Relaxed crystal structures

CdP2O6 (C2/c), relaxed in r2SCAN:
{"group": "C2/c", "cell": {"a": 12.503, "b": 8.648, "c": 10.472, "beta": 119.88}, "sites": [["Cd", "4c", 0.25, 0.25, 0], ["Cd", "4e", 0, 0.5356, 0.25], ["P", "8f", 0.0071, 0.2303, 0.4775], ["P", "8f", 0.1892, 0.0001, 0.6896], ["O", "8f", 0.0415, 0.2584, 0.9184], ["O", "8f", 0.0489, 0.3632, 0.4257], ["O", "8f", 0.0938, 0.1367, 0.1635], ["O", "8f", 0.1166, 0.1069, 0.5474], ["O", "8f", 0.2063, 0.4314, 0.8243], ["O", "8f", 0.2189, 0.0796, 0.8271]]}

Ac2O2(SO4) (C2/c), relaxed in r2SCAN:
{"group": "C2/c", "cell": {"a": 14.99, "b": 4.382, "c": 8.619, "beta": 106.74}, "sites": [["Ac", "8f", 0.1651, 0.4946, 0.0827], ["S", "4e", 0, 0.0583, 0.25], ["O", "8f", 0.248, -0.0101, 0.1238], ["O", "8f", -0.0012, 0.2569, 0.1094], ["O", "8f", 0.0854, 0.8699, 0.2908]]}

Hf2SiO6 (I41/a), relaxed in r2SCAN:
{"group": "I4_1/a", "origin": 1, "cell": {"a": 4.872, "c": 31.162}, "sites": [["Hf", "4a", 0, 0, 0], ["Hf", "4b", 0, 0, 0.5], ["Hf", "8e", 0, 0, 0.3345], ["Si", "8e", 0, 0, 0.1654], ["O", "16f", 0.3173, 0.1927, 0.0298], ["O", "16f", 0.2514, 0.8357, 0.1395], ["O", "16f", 0.1823, 0.2237, 0.1936]]}
